Relaxed structures from a DFT study of the aqueous equilibrium [Cu(H2O)6]²⁺ ⇌ [Cu(OH)(H2O)5]⁺ + H⁺

They can include metastable forms and fragments. Learned potentials proposed many of the starting structures.

A dissolved species (1 Cu, 12 H and 6 O atoms, charge +2, doublet), relaxed in B3LYP-D4 in a continuum of water:
19
pbc="F F F"
Cu 0.037 0.045 0.045
O 0.722 1.313 1.469
O 2.152 -0.144 -0.845
O -0.655 -1.226 -1.367
O -0.261 1.642 -1.167
O 0.378 -1.493 1.323
O -2.074 0.244 0.96
H 1.185 2.089 1.11
H -1.198 1.796 -1.378
H -0.443 -1.895 1.655
H -2.234 1.096 1.396
H 2.309 -0.975 -1.319
H -1.248 -0.803 -2.012
H -1.156 -1.977 -1.004
H 1.347 0.893 2.085
H 2.872 -0.088 -0.197
H -2.811 0.141 0.338
H 0.191 1.564 -2.024
H 0.888 -2.222 0.932

A dissolved species (1 Cu, 10 H and 5 O atoms, charge +2, doublet), relaxed in B3LYP-D4 in a continuum of water:
16
pbc="F F F"
Cu -0.259 -0.308 -0.169
O -1.689 0.965 -0.764
O 0.847 -1.943 0.214
O 1.29 1.11 0.559
O -1.232 -0.556 1.557
O 0.389 -0.403 -2.058
H -1.453 1.533 -1.519
H 0.485 0.452 -2.513
H 1.717 -1.728 0.593
H 1.052 1.579 1.376
H -1.671 0.239 1.907
H -0.674 -0.891 2.28
H 1.53 1.809 -0.07
H 1.246 -0.854 -2.154
H 0.44 -2.574 0.834
H -2.018 1.568 -0.075

A dissolved species (1 Cu, 8 H and 4 O atoms, charge +2, doublet), relaxed in B3LYP-D4 in a continuum of water:
13
pbc="F F F"
Cu -0.024 0.052 0.135
O -1.827 -0.742 0.186
O 1.753 0.903 0.207
O -0.792 1.734 -0.55
O 0.711 -1.564 0.992
H -1.889 -1.702 0.337
H -2.4 -0.551 -0.578
H 2.514 0.327 0.014
H 1.884 1.708 -0.324
H -1.703 1.706 -0.892
H -0.266 2.207 -1.22
H 1.679 -1.66 1.014
H 0.361 -2.417 0.677

A dissolved species (1 Cu, 12 H and 6 O atoms, charge +2, doublet), relaxed in B3LYP-D4 in a continuum of water:
19
pbc="F F F"
Cu -0.081 0.038 0.062
O -0.391 0.619 2.273
O 0.205 -0.538 -2.155
O -0.536 -1.87 0.573
O -2.053 0.377 -0.256
O 0.275 1.968 -0.446
O 1.882 -0.257 0.451
H 2.153 -1.19 0.418
H -0.563 -0.978 -2.552
H 0.389 1.021 2.688
H 0.77 2.459 0.232
H -0.297 -2.081 1.492
H -2.225 1.003 -0.981
H 0.795 2.055 -1.264
H -0.089 -2.538 0.025
H 2.474 0.21 -0.164
H -1.104 1.263 2.408
H 0.95 -1.135 -2.328
H -2.554 -0.427 -0.476

A dissolved species with 12 outer waters (1 Cu, 36 H and 18 O atoms, charge +2, doublet), relaxed in B3LYP-D4 in a continuum of water:
55
pbc="F F F"
Cu -0.216 -0.108 -0.032
O 0.309 1.165 1.46
O 2.069 -0.286 -0.753
O -0.759 -1.335 -1.562
O -0.529 1.531 -1.178
O 0.042 -1.693 1.189
O -2.538 0.094 0.673
H 1.036 1.799 1.186
H -1.112 1.316 -1.944
H -0.831 -2.034 1.515
H -2.602 0.98 1.095
H 2.187 -1.124 -1.245
H -1.193 -0.797 -2.27
H -1.452 -1.996 -1.284
H 0.701 0.657 2.219
H 2.712 -0.272 -0.01
H -3.187 0.06 -0.062
H 0.326 1.862 -1.556
H 0.521 -2.479 0.792
O 2.001 2.139 -1.88
H 2.2 1.196 -1.648
H 2.373 2.303 -2.759
O 3.592 0.323 1.474
H 4.559 0.317 1.535
H 3.332 1.261 1.311
O -2.791 -2.927 -0.834
H -2.866 -3.849 -1.123
H -2.786 -2.938 0.152
O 1.599 -2.6 -2.218
H 0.693 -2.215 -2.209
H 1.764 -2.916 -3.118
O 1.572 -0.481 3.217
H 1.122 -1.152 2.662
H 2.408 -0.295 2.734
O -4.127 -0.593 -1.516
H -3.842 -1.523 -1.362
H -5.093 -0.608 -1.58
O 2.38 2.697 0.799
H 2.369 2.754 -0.18
H 2.44 3.618 1.151
O -2.505 -2.307 1.806
H -2.921 -2.497 2.66
H -2.698 -1.36 1.583
O 1.3 -3.812 0.199
H 2.15 -3.952 0.644
H 1.528 -3.524 -0.717
O -2.095 2.441 2.044
H -2.162 3.269 1.545
H -1.173 2.131 1.901
O 2.515 5.199 1.906
H 1.806 5.796 1.62
H 3.334 5.681 1.709
O -2.157 0.43 -3.058
H -2.284 0.515 -4.015
H -3.018 0.14 -2.669

A dissolved species with 12 outer waters (1 Cu, 36 H and 18 O atoms, charge +2, doublet), relaxed in B3LYP-D4 in a continuum of water:
55
pbc="F F F"
Cu 0.299 0.171 0.389
O 1.46 1.077 1.735
O 2.363 -0.679 -0.754
O -0.774 -0.86 -0.89
O 0.282 1.836 -0.834
O 0.478 -1.606 1.459
O -1.567 0.923 1.564
H 1.485 2.054 1.596
H -0.598 1.944 -1.29
H -0.395 -1.783 1.895
H -1.408 1.772 2.047
H 2.145 -1.637 -0.765
H -0.779 -0.56 -1.833
H -1.685 -1.154 -0.634
H 2.397 0.75 1.69
H 3.05 -0.555 -0.065
H -2.329 1.086 0.963
H 0.922 1.675 -1.575
H 0.609 -2.304 0.771
O 1.207 -3.194 -0.663
H 0.729 -3.169 -1.529
H 1.655 -4.052 -0.623
O -3.19 -1.684 -0.004
H -2.938 -1.839 0.937
H -3.59 -2.504 -0.329
O 2.698 -2.025 3.105
H 1.869 -1.932 2.581
H 2.958 -2.953 3.002
O 1.883 0.932 -2.816
H 2.635 1.347 -3.265
H 2.252 0.284 -2.162
O -0.997 3.272 2.84
H -0.287 3.591 2.237
H -1.702 3.934 2.774
O -0.617 -0.085 -3.474
H 0.288 0.296 -3.417
H -1.212 0.669 -3.274
O -2.026 -1.568 2.466
H -2.313 -1.744 3.374
H -1.957 -0.584 2.368
O 1.05 3.676 1.041
H 1.693 4.369 0.83
H 0.782 3.261 0.189
O -2.036 1.97 -2.195
H -2.349 2.826 -2.526
H -2.728 1.648 -1.563
O -3.665 0.985 -0.263
H -3.71 0.001 -0.239
H -4.558 1.307 -0.068
O -0.091 -2.978 -3.103
H 0.421 -3.311 -3.856
H -0.298 -2.05 -3.329
O 3.847 -0.156 1.531
H 3.627 -0.885 2.166
H 4.712 0.195 1.788

A dissolved species with 12 outer waters (1 Cu, 36 H and 18 O atoms, charge +2, doublet), relaxed in B3LYP-D4 in a continuum of water:
55
pbc="F F F"
Cu -0.362 0.123 0.511
O 0.616 1.422 1.713
O 1.62 -0.885 -0.464
O -1.283 -1.185 -0.695
O -0.367 1.51 -0.975
O -0.245 -1.18 2.048
O -2.55 0.831 1.281
H 1.105 2.093 1.173
H -1.299 1.81 -1.154
H -1.159 -1.455 2.306
H -2.342 1.504 1.97
H 1.605 -1.791 -0.101
H -2.034 -0.873 -1.258
H -1.561 -2.045 -0.292
H 1.326 0.946 2.235
H 2.445 -0.44 -0.155
H -2.891 1.322 0.505
H -0.03 1.075 -1.801
H 0.207 -2.003 1.732
O -2.992 1.992 -1.217
H -3.44 2.759 -1.603
H -3.22 1.21 -1.778
O 3.644 0.749 0.34
H 3.201 1.591 0.102
H 4.552 0.779 -0.044
O -1.974 -3.51 0.525
H -2.462 -3.041 1.239
H -2.616 -4.09 0.088
O -1.339 -0.679 -4.42
H -0.518 -0.516 -3.897
H -1.254 -1.586 -4.752
O -2.914 -1.653 2.337
H -3.387 -1.66 3.182
H -3.014 -0.744 1.963
O -3.171 -0.379 -2.468
H -2.59 -0.521 -3.264
H -3.962 -0.923 -2.6
O 2.725 0.262 2.86
H 2.611 -0.693 2.982
H 3.217 0.357 2.008
O 1.889 2.92 -0.148
H 1.969 3.886 -0.171
H 1.105 2.693 -0.691
O 6.196 0.706 -0.686
H 6.781 1.366 -0.281
H 6.249 0.886 -1.638
O -1.477 2.463 3.215
H -0.632 2.217 2.774
H -1.543 3.425 3.12
O 0.831 0.03 -2.883
H 1.22 -0.45 -2.108
H 1.577 0.429 -3.355
O 0.802 -3.34 0.798
H -0.113 -3.652 0.627
H 1.25 -4.063 1.262
